Relaxed structures from a DFT study of the reaction Si2H6(g) + H* → SiH3* + SiH4(g) (exchange with a surface group; the molecule's Si atom gives one of its own H atoms to the leaving group, and takes the surface's) at a surface Si atom on H-covered Si(001)-2×1, with one Ge atom just under the site

They can include metastable forms and reference structures, such as a clean host or a free molecule. Learned potentials proposed many of the starting structures, and made any amorphous part.

A slab (GeH54Si113), relaxed in r2SCAN+rVV10 with the first 64 atoms held:
168
Lattice="15.3748 0 0 0 15.3748 0 0 0 27.5" pbc="T T F"
H 1.922 0.789 6
H 5.766 0.789 6
H 9.609 0.789 6
H 13.453 0.789 6
H 1.922 3.055 6
H 5.766 3.055 6
H 9.609 3.055 6
H 13.453 3.055 6
H 1.922 4.633 6
H 5.766 4.633 6
H 9.609 4.633 6
H 13.453 4.633 6
H 1.922 6.899 6
H 5.766 6.899 6
H 9.609 6.899 6
H 13.453 6.899 6
H 1.922 8.476 6
H 5.766 8.476 6
H 9.609 8.476 6
H 13.453 8.476 6
H 1.922 10.742 6
H 5.766 10.742 6
H 9.609 10.742 6
H 13.453 10.742 6
H 1.922 12.32 6
H 5.766 12.32 6
H 9.609 12.32 6
H 13.453 12.32 6
H 1.922 14.586 6
H 5.766 14.586 6
H 9.609 14.586 6
H 13.453 14.586 6
Si 1.922 1.922 6.968
Si 5.766 1.922 6.968
Si 9.609 1.922 6.968
Si 13.453 1.922 6.968
Si 1.922 5.766 6.968
Si 5.766 5.766 6.968
Si 9.609 5.766 6.968
Si 13.453 5.766 6.968
Si 1.922 9.609 6.968
Si 5.766 9.609 6.968
Si 9.609 9.609 6.968
Si 13.453 9.609 6.968
Si 1.922 13.453 6.968
Si 5.766 13.453 6.968
Si 9.609 13.453 6.968
Si 13.453 13.453 6.968
Si 0 1.922 8.327
Si 3.844 1.922 8.327
Si 7.687 1.922 8.327
Si 11.531 1.922 8.327
Si 0 5.766 8.327
Si 3.844 5.766 8.327
Si 7.687 5.766 8.327
Si 11.531 5.766 8.327
Si 0 9.609 8.327
Si 3.844 9.609 8.327
Si 7.687 9.609 8.327
Si 11.531 9.609 8.327
Si 0 13.453 8.327
Si 3.844 13.453 8.327
Si 7.687 13.453 8.327
Si 11.531 13.453 8.327
Si 3.878 0 9.685
Si 7.655 0 9.685
Si 11.564 0 9.683
Si 15.344 0 9.683
Si 3.876 3.843 9.684
Si 7.653 3.845 9.686
Si 11.562 3.842 9.682
Si 15.342 3.843 9.682
Si 3.875 7.688 9.685
Si 7.653 7.687 9.687
Si 11.562 7.688 9.683
Si 15.342 7.688 9.683
Si 3.879 11.53 9.686
Si 7.654 11.53 9.686
Si 11.563 11.532 9.682
Si 15.345 11.532 9.681
Si 1.923 0 10.958
Si 9.61 0.001 10.958
Si 1.921 3.843 10.957
Si 9.609 3.843 10.959
Si 1.921 7.688 10.96
Si 9.609 7.688 10.961
Si 1.924 11.532 10.957
Si 9.61 11.531 10.958
Si 5.767 0.001 11.13
Si 13.454 -0.001 11.122
Si 5.762 3.844 11.13
Si 13.452 3.84 11.119
Si 5.762 7.69 11.13
Si 13.452 7.687 11.122
Si 5.767 11.527 11.133
Si 13.454 11.536 11.116
Si 1.923 1.922 12.274
Si 9.611 1.922 12.276
Si 1.914 5.764 12.273
Si 9.622 5.764 12.271
Si 1.923 9.611 12.275
Si 9.61 9.611 12.277
Si 1.923 13.453 12.274
Si 9.611 13.453 12.272
Si 5.767 1.924 12.534
Si 13.455 1.919 12.522
Si 5.736 5.769 12.526
Si 13.451 5.76 12.517
Si 5.767 9.605 12.543
Si 13.455 9.617 12.512
Si 5.766 13.452 12.531
Si 13.455 13.454 12.523
Si 0.108 1.92 13.765
Si 3.733 1.923 13.771
Si 7.801 1.916 13.774
Si 11.428 1.919 13.765
Si 0.097 5.759 13.759
Si 3.717 5.763 13.777
Ge 7.783 5.764 13.805
Si 11.431 5.759 13.761
Si 0.102 9.617 13.756
Si 3.73 9.611 13.78
Si 7.804 9.618 13.782
Si 11.434 9.618 13.757
Si 0.109 13.454 13.765
Si 3.733 13.452 13.769
Si 7.8 13.452 13.768
Si 11.426 13.454 13.763
Si 0.716 -0.001 14.986
Si 3.124 0 14.988
Si 0.708 3.842 14.986
Si 3.115 3.84 14.994
Si 8.428 3.808 15.022
Si 10.832 3.837 14.991
Si 0.681 7.688 14.971
Si 3.08 7.688 14.975
Si 8.462 7.72 15.003
Si 10.858 7.693 14.976
Si 0.711 11.532 14.985
Si 3.119 11.535 14.993
Si 8.415 11.54 14.993
Si 10.823 11.533 14.985
Si 8.411 15.369 14.988
Si 10.819 15.373 14.986
H 5.774 5.988 16.341
H 5.761 9.391 16.28
H 0.178 -0.001 16.379
H 3.658 0 16.383
H 0.166 3.843 16.378
H 3.647 3.839 16.389
H 7.902 3.797 16.419
H 11.385 3.84 16.378
H 0.151 7.689 16.367
H 3.557 7.682 16.391
H 7.99 7.725 16.42
H 11.4 7.693 16.367
H 0.171 11.53 16.377
H 3.649 11.542 16.389
H 7.885 11.545 16.388
H 11.364 11.533 16.376
H 7.876 15.369 16.382
H 11.357 15.372 16.379
Si 5.771 6.54 17.723
Si 5.75 8.889 17.682
H 4.532 9.416 18.349
H 4.57 6.018 18.425
H 6.983 6.038 18.421
H 6.944 9.438 18.375

A slab (GeH54Si113), relaxed in r2SCAN+rVV10 with the first 64 atoms held:
168
Lattice="15.3748 0 0 0 15.3748 0 0 0 27.5" pbc="T T F"
H 1.922 0.789 6
H 5.766 0.789 6
H 9.609 0.789 6
H 13.453 0.789 6
H 1.922 3.055 6
H 5.766 3.055 6
H 9.609 3.055 6
H 13.453 3.055 6
H 1.922 4.633 6
H 5.766 4.633 6
H 9.609 4.633 6
H 13.453 4.633 6
H 1.922 6.899 6
H 5.766 6.899 6
H 9.609 6.899 6
H 13.453 6.899 6
H 1.922 8.476 6
H 5.766 8.476 6
H 9.609 8.476 6
H 13.453 8.476 6
H 1.922 10.742 6
H 5.766 10.742 6
H 9.609 10.742 6
H 13.453 10.742 6
H 1.922 12.32 6
H 5.766 12.32 6
H 9.609 12.32 6
H 13.453 12.32 6
H 1.922 14.586 6
H 5.766 14.586 6
H 9.609 14.586 6
H 13.453 14.586 6
Si 1.922 1.922 6.968
Si 5.766 1.922 6.968
Si 9.609 1.922 6.968
Si 13.453 1.922 6.968
Si 1.922 5.766 6.968
Si 5.766 5.766 6.968
Si 9.609 5.766 6.968
Si 13.453 5.766 6.968
Si 1.922 9.609 6.968
Si 5.766 9.609 6.968
Si 9.609 9.609 6.968
Si 13.453 9.609 6.968
Si 1.922 13.453 6.968
Si 5.766 13.453 6.968
Si 9.609 13.453 6.968
Si 13.453 13.453 6.968
Si 0 1.922 8.327
Si 3.844 1.922 8.327
Si 7.687 1.922 8.327
Si 11.531 1.922 8.327
Si 0 5.766 8.327
Si 3.844 5.766 8.327
Si 7.687 5.766 8.327
Si 11.531 5.766 8.327
Si 0 9.609 8.327
Si 3.844 9.609 8.327
Si 7.687 9.609 8.327
Si 11.531 9.609 8.327
Si 0 13.453 8.327
Si 3.844 13.453 8.327
Si 7.687 13.453 8.327
Si 11.531 13.453 8.327
Si 3.878 0 9.684
Si 7.655 0 9.684
Si 11.566 0.001 9.682
Si 15.344 0 9.683
Si 3.874 3.842 9.682
Si 7.654 3.844 9.685
Si 11.565 3.842 9.682
Si 15.341 3.843 9.683
Si 3.875 7.689 9.684
Si 7.654 7.687 9.687
Si 11.563 7.689 9.684
Si 15.341 7.688 9.684
Si 3.878 11.53 9.685
Si 7.655 11.53 9.686
Si 11.564 11.53 9.684
Si 15.344 11.531 9.684
Si 1.923 0 10.958
Si 9.612 0.003 10.955
Si 1.92 3.843 10.958
Si 9.612 3.842 10.956
Si 1.92 7.689 10.959
Si 9.61 7.69 10.961
Si 1.923 11.53 10.96
Si 9.61 11.528 10.96
Si 5.766 0.001 11.127
Si 13.455 0 11.122
Si 5.761 3.84 11.123
Si 13.452 3.844 11.125
Si 5.762 7.692 11.127
Si 13.452 7.687 11.125
Si 5.766 11.528 11.13
Si 13.454 11.531 11.124
Si 1.923 1.921 12.274
Si 9.612 1.922 12.276
Si 1.913 5.765 12.272
Si 9.626 5.763 12.266
Si 1.924 9.609 12.278
Si 9.608 9.609 12.285
Si 1.924 13.453 12.274
Si 9.615 13.455 12.267
Si 5.766 1.923 12.531
Si 13.455 1.92 12.524
Si 5.733 5.765 12.512
Si 13.451 5.765 12.528
Si 5.766 9.609 12.54
Si 13.453 9.61 12.525
Si 5.764 13.453 12.527
Si 13.455 13.454 12.522
Si 0.109 1.921 13.766
Si 3.734 1.922 13.769
Si 7.8 1.915 13.771
Si 11.427 1.919 13.766
Si 0.104 5.765 13.768
Si 3.72 5.765 13.767
Ge 7.779 5.76 13.782
Si 11.424 5.765 13.77
Si 0.107 9.609 13.766
Si 3.733 9.609 13.78
Si 7.796 9.618 13.787
Si 11.428 9.611 13.771
Si 0.109 13.454 13.765
Si 3.734 13.452 13.771
Si 7.801 13.458 13.755
Si 11.426 13.455 13.762
Si 0.717 -0.001 14.986
Si 3.125 0 14.989
Si 0.713 3.842 14.987
Si 3.121 3.843 14.988
Si 8.422 3.812 15.014
Si 10.826 3.838 14.991
Si 0.71 7.687 14.987
Si 3.117 7.685 14.993
Si 8.424 7.708 15.006
Si 10.827 7.69 14.995
Si 0.71 11.532 14.984
Si 3.116 11.533 14.991
Si 10.824 11.536 14.986
Si 8.418 11.55 14.979
Si 8.409 15.368 14.985
Si 10.817 15.373 14.985
H 0.18 -0.001 16.38
H 3.66 0.001 16.383
H 0.176 3.841 16.38
H 3.657 3.847 16.381
H 7.891 3.81 16.409
H 11.374 3.839 16.38
H 0.17 7.687 16.379
H 3.648 7.673 16.388
H 7.885 7.667 16.396
H 11.37 7.686 16.386
H 0.173 11.533 16.378
H 3.634 11.541 16.391
H 11.356 11.542 16.381
H 7.891 11.597 16.374
H 7.872 15.363 16.378
H 11.354 15.371 16.379
H 5.871 9.6 16.479
H 9.216 9.703 17.837
Si 6.024 9.96 17.914
H 5.843 11.427 18.054
H 4.946 9.28 18.681
Si 8.114 9.325 18.76
H 8.172 7.859 18.987
H 8.336 10.011 20.06

A slab (GeH54Si113), relaxed in r2SCAN+rVV10 with the first 64 atoms held:
168
Lattice="15.3748 0 0 0 15.3748 0 0 0 27.5" pbc="T T F"
H 1.922 0.789 6
H 5.766 0.789 6
H 9.609 0.789 6
H 13.453 0.789 6
H 1.922 3.055 6
H 5.766 3.055 6
H 9.609 3.055 6
H 13.453 3.055 6
H 1.922 4.633 6
H 5.766 4.633 6
H 9.609 4.633 6
H 13.453 4.633 6
H 1.922 6.899 6
H 5.766 6.899 6
H 9.609 6.899 6
H 13.453 6.899 6
H 1.922 8.476 6
H 5.766 8.476 6
H 9.609 8.476 6
H 13.453 8.476 6
H 1.922 10.742 6
H 5.766 10.742 6
H 9.609 10.742 6
H 13.453 10.742 6
H 1.922 12.32 6
H 5.766 12.32 6
H 9.609 12.32 6
H 13.453 12.32 6
H 1.922 14.586 6
H 5.766 14.586 6
H 9.609 14.586 6
H 13.453 14.586 6
Si 1.922 1.922 6.968
Si 5.766 1.922 6.968
Si 9.609 1.922 6.968
Si 13.453 1.922 6.968
Si 1.922 5.766 6.968
Si 5.766 5.766 6.968
Si 9.609 5.766 6.968
Si 13.453 5.766 6.968
Si 1.922 9.609 6.968
Si 5.766 9.609 6.968
Si 9.609 9.609 6.968
Si 13.453 9.609 6.968
Si 1.922 13.453 6.968
Si 5.766 13.453 6.968
Si 9.609 13.453 6.968
Si 13.453 13.453 6.968
Si 0 1.922 8.327
Si 3.844 1.922 8.327
Si 7.687 1.922 8.327
Si 11.531 1.922 8.327
Si 0 5.766 8.327
Si 3.844 5.766 8.327
Si 7.687 5.766 8.327
Si 11.531 5.766 8.327
Si 0 9.609 8.327
Si 3.844 9.609 8.327
Si 7.687 9.609 8.327
Si 11.531 9.609 8.327
Si 0 13.453 8.327
Si 3.844 13.453 8.327
Si 7.687 13.453 8.327
Si 11.531 13.453 8.327
Si 3.878 0 9.685
Si 7.655 0 9.684
Si 11.565 0 9.683
Si 15.343 0 9.683
Si 3.874 3.842 9.683
Si 7.654 3.844 9.685
Si 11.564 3.843 9.683
Si 15.341 3.843 9.684
Si 3.875 7.689 9.683
Si 7.655 7.687 9.686
Si 11.563 7.688 9.684
Si 15.341 7.688 9.684
Si 3.878 11.531 9.685
Si 7.655 11.531 9.684
Si 11.565 11.531 9.683
Si 15.343 11.531 9.683
Si 1.923 0 10.958
Si 9.61 0.001 10.958
Si 1.92 3.843 10.958
Si 9.61 3.842 10.958
Si 1.92 7.688 10.958
Si 9.61 7.688 10.961
Si 1.923 11.531 10.958
Si 9.61 11.531 10.957
Si 5.767 0.001 11.128
Si 13.454 -0.001 11.124
Si 5.762 3.841 11.124
Si 13.453 3.843 11.126
Si 5.763 7.69 11.125
Si 13.452 7.687 11.127
Si 5.767 11.53 11.128
Si 13.455 11.532 11.124
Si 1.923 1.922 12.274
Si 9.612 1.922 12.276
Si 1.913 5.765 12.273
Si 9.621 5.763 12.269
Si 1.923 9.609 12.275
Si 9.612 9.611 12.277
Si 1.923 13.453 12.274
Si 9.611 13.453 12.272
Si 5.768 1.923 12.532
Si 13.455 1.92 12.525
Si 5.736 5.765 12.515
Si 13.452 5.765 12.528
Si 5.767 9.609 12.533
Si 13.455 9.611 12.525
Si 5.767 13.453 12.528
Si 13.455 13.453 12.525
Si 0.11 1.92 13.766
Si 3.735 1.922 13.769
Si 7.801 1.916 13.772
Si 11.427 1.92 13.767
Si 0.105 5.765 13.769
Si 3.721 5.765 13.767
Ge 7.779 5.762 13.794
Si 11.423 5.762 13.768
Si 0.109 9.61 13.767
Si 3.734 9.609 13.77
Si 7.801 9.62 13.773
Si 11.427 9.615 13.768
Si 0.11 13.453 13.766
Si 3.735 13.453 13.768
Si 7.8 13.452 13.766
Si 11.424 13.452 13.764
Si 0.718 -0.001 14.986
Si 3.126 0 14.987
Si 0.714 3.842 14.987
Si 3.122 3.843 14.987
Si 8.423 3.81 15.02
Si 10.828 3.837 14.995
Si 0.713 7.688 14.988
Si 3.122 7.688 14.988
Si 8.42 7.719 15.01
Si 10.829 7.691 14.984
Si 0.717 11.532 14.986
Si 3.125 11.532 14.988
Si 8.409 11.539 14.994
Si 10.818 11.536 14.992
Si 8.409 15.369 14.986
Si 10.817 15.372 14.986
H 0.182 -0.001 16.38
H 3.661 0 16.381
H 0.179 3.839 16.381
H 3.659 3.847 16.381
H 7.889 3.8 16.414
H 11.383 3.837 16.381
H 0.176 7.689 16.381
H 3.659 7.684 16.381
H 7.869 7.721 16.397
H 11.404 7.687 16.362
H 0.181 11.531 16.38
H 3.658 11.535 16.382
H 7.865 11.547 16.384
H 11.364 11.545 16.381
H 7.874 15.368 16.38
H 11.354 15.37 16.379
H 9.751 9.573 17.531
H 9.538 5.91 17.656
Si 10.013 6.665 18.843
Si 9.324 8.9 18.786
H 11.494 6.578 18.899
H 7.847 8.994 18.891
H 9.927 9.627 19.933
H 9.458 6.016 20.06

A slab (GeH50Si112), relaxed in r2SCAN+rVV10 with the first 64 atoms held:
163
Lattice="15.3748 0 0 0 15.3748 0 0 0 27.5" pbc="T T F"
H 1.922 0.789 6
H 5.766 0.789 6
H 9.609 0.789 6
H 13.453 0.789 6
H 1.922 3.055 6
H 5.766 3.055 6
H 9.609 3.055 6
H 13.453 3.055 6
H 1.922 4.633 6
H 5.766 4.633 6
H 9.609 4.633 6
H 13.453 4.633 6
H 1.922 6.899 6
H 5.766 6.899 6
H 9.609 6.899 6
H 13.453 6.899 6
H 1.922 8.476 6
H 5.766 8.476 6
H 9.609 8.476 6
H 13.453 8.476 6
H 1.922 10.742 6
H 5.766 10.742 6
H 9.609 10.742 6
H 13.453 10.742 6
H 1.922 12.32 6
H 5.766 12.32 6
H 9.609 12.32 6
H 13.453 12.32 6
H 1.922 14.586 6
H 5.766 14.586 6
H 9.609 14.586 6
H 13.453 14.586 6
Si 1.922 1.922 6.968
Si 5.766 1.922 6.968
Si 9.609 1.922 6.968
Si 13.453 1.922 6.968
Si 1.922 5.766 6.968
Si 5.766 5.766 6.968
Si 9.609 5.766 6.968
Si 13.453 5.766 6.968
Si 1.922 9.609 6.968
Si 5.766 9.609 6.968
Si 9.609 9.609 6.968
Si 13.453 9.609 6.968
Si 1.922 13.453 6.968
Si 5.766 13.453 6.968
Si 9.609 13.453 6.968
Si 13.453 13.453 6.968
Si 0 1.922 8.327
Si 3.844 1.922 8.327
Si 7.687 1.922 8.327
Si 11.531 1.922 8.327
Si 0 5.766 8.327
Si 3.844 5.766 8.327
Si 7.687 5.766 8.327
Si 11.531 5.766 8.327
Si 0 9.609 8.327
Si 3.844 9.609 8.327
Si 7.687 9.609 8.327
Si 11.531 9.609 8.327
Si 0 13.453 8.327
Si 3.844 13.453 8.327
Si 7.687 13.453 8.327
Si 11.531 13.453 8.327
Si 3.878 0 9.685
Si 7.655 0 9.685
Si 11.564 0 9.684
Si 15.343 0 9.684
Si 3.874 3.843 9.683
Si 7.654 3.844 9.685
Si 11.564 3.842 9.683
Si 15.341 3.843 9.684
Si 3.874 7.688 9.683
Si 7.654 7.687 9.686
Si 11.563 7.688 9.684
Si 15.34 7.688 9.684
Si 3.878 11.531 9.685
Si 7.655 11.531 9.685
Si 11.565 11.531 9.683
Si 15.344 11.531 9.683
Si 1.923 0 10.959
Si 9.61 0.001 10.959
Si 1.92 3.843 10.958
Si 9.611 3.842 10.957
Si 1.92 7.688 10.958
Si 9.61 7.688 10.96
Si 1.923 11.531 10.958
Si 9.611 11.531 10.956
Si 5.766 0.001 11.127
Si 13.454 -0.001 11.125
Si 5.762 3.842 11.125
Si 13.452 3.843 11.125
Si 5.762 7.69 11.124
Si 13.451 7.687 11.126
Si 5.767 11.529 11.129
Si 13.454 11.533 11.123
Si 1.923 1.922 12.275
Si 9.612 1.922 12.276
Si 1.913 5.766 12.273
Si 9.623 5.763 12.269
Si 1.923 9.609 12.275
Si 9.612 9.611 12.275
Si 1.923 13.453 12.274
Si 9.611 13.452 12.273
Si 5.766 1.922 12.531
Si 13.454 1.92 12.526
Si 5.735 5.767 12.516
Si 13.45 5.764 12.528
Si 5.766 9.607 12.534
Si 13.454 9.612 12.524
Si 5.766 13.453 12.528
Si 13.454 13.453 12.526
Si 0.109 1.921 13.767
Si 3.734 1.922 13.77
Si 7.8 1.914 13.77
Si 11.426 1.92 13.768
Si 0.103 5.764 13.768
Si 3.72 5.767 13.769
Ge 7.781 5.765 13.791
Si 11.422 5.763 13.77
Si 0.108 9.611 13.765
Si 3.733 9.608 13.772
Si 7.802 9.615 13.77
Si 11.426 9.615 13.766
Si 0.11 13.453 13.767
Si 3.735 13.453 13.769
Si 7.798 13.452 13.765
Si 11.423 13.453 13.766
Si 0.718 0 14.987
Si 3.126 0 14.988
Si 0.714 3.843 14.988
Si 3.122 3.843 14.989
Si 8.419 3.809 15.017
Si 10.824 3.838 14.995
Si 0.708 7.688 14.985
Si 3.114 7.688 14.99
Si 8.419 7.72 15.025
Si 10.824 7.693 14.985
Si 0.717 11.531 14.987
Si 3.125 11.531 14.989
Si 8.407 11.536 14.988
Si 10.815 11.533 14.989
Si 8.408 15.369 14.987
Si 10.816 15.373 14.987
H 0.181 -0.001 16.381
H 3.661 0 16.382
H 0.176 3.842 16.381
H 3.661 3.849 16.382
H 7.888 3.798 16.411
H 11.371 3.841 16.384
H 0.171 7.689 16.378
H 3.638 7.684 16.387
H 11.371 7.693 16.375
H 0.181 11.531 16.381
H 3.659 11.532 16.383
H 7.869 11.537 16.381
H 11.353 11.535 16.381
H 7.872 15.369 16.38
H 11.352 15.371 16.381
H 6.146 7.712 17.241
Si 7.632 7.697 17.223
H 8.105 6.468 17.91
H 8.134 8.881 17.968
